Relaxed point defects in MnRu2Ga3 (P4/mmm)

Each is one defect in a periodic cell, named by the atoms that it adds and removes. Nearby atoms may have rearranged, and its site needn't be the most stable one. Unless it was free, the lattice is the bulk crystal's, which may come from another functional.

One Mn vacancy (Ga36Mn11Ru24, net moment 4 μB), relaxed in r2SCAN:
71
Lattice="0 6.1876 -8.5921 0 6.1876 8.5921 9.3346 -6.1876 0" pbc="T T T"
Ga 7.855 1.462 -7.144
Ga 1.479 4.725 -7.144
Ru 3.098 3.11 -5.82
Ru 6.236 3.078 -5.82
Ru 0 6.188 -5.677
Ga 7.766 -1.563 -4.292
Ga 4.667 1.561 -4.296
Ga 7.766 1.563 -4.292
Ga 1.569 4.624 -4.292
Ga 4.667 4.627 -4.296
Ga 1.569 7.751 -4.292
Ru 6.209 0 -2.798
Ru 0 3.074 -2.753
Ru 3.098 3.078 -2.772
Ru 6.236 3.11 -2.772
Ru 0 6.188 -2.752
Ru 3.126 6.188 -2.798
Ru 0 9.301 -2.753
Ru 3.106 0 -2.749
Ru 6.229 6.188 -2.749
Ga 4.682 -1.572 -1.482
Ga 7.768 -1.538 -1.494
Ga 7.768 1.538 -1.494
Ga 4.682 1.572 -1.482
Ga 1.566 4.649 -1.494
Ga 4.652 4.616 -1.482
Ga 1.566 7.726 -1.494
Ga 4.652 7.759 -1.482
Ga 1.479 1.462 -1.448
Ga 7.855 4.725 -1.448
Mn 6.301 -3.144 0
Mn 3.172 0 0
Mn 6.206 0 0
Mn 3.033 3.043 0
Mn 0 3.137 0
Mn 6.301 3.144 0
Mn 0 6.188 0
Mn 3.129 6.188 0
Mn 6.163 6.188 0
Mn 0 9.238 0
Mn 3.033 9.332 0
Ga 1.479 1.462 1.448
Ga 7.855 4.725 1.448
Ga 4.682 -1.572 1.482
Ga 7.768 -1.538 1.494
Ga 7.768 1.538 1.494
Ga 4.682 1.572 1.482
Ga 1.566 4.649 1.494
Ga 4.652 4.616 1.482
Ga 1.566 7.726 1.494
Ga 4.652 7.759 1.482
Ru 3.106 0 2.749
Ru 6.229 6.188 2.749
Ru 6.209 0 2.798
Ru 0 3.074 2.753
Ru 3.098 3.078 2.772
Ru 6.236 3.11 2.772
Ru 0 6.188 2.752
Ru 3.126 6.188 2.798
Ru 0 9.301 2.753
Ga 7.766 -1.563 4.292
Ga 4.667 1.561 4.296
Ga 7.766 1.563 4.292
Ga 1.569 4.624 4.292
Ga 4.667 4.627 4.296
Ga 1.569 7.751 4.292
Ru 0 6.188 5.677
Ru 3.098 3.11 5.82
Ru 6.236 3.078 5.82
Ga 7.855 1.462 7.144
Ga 1.479 4.725 7.144
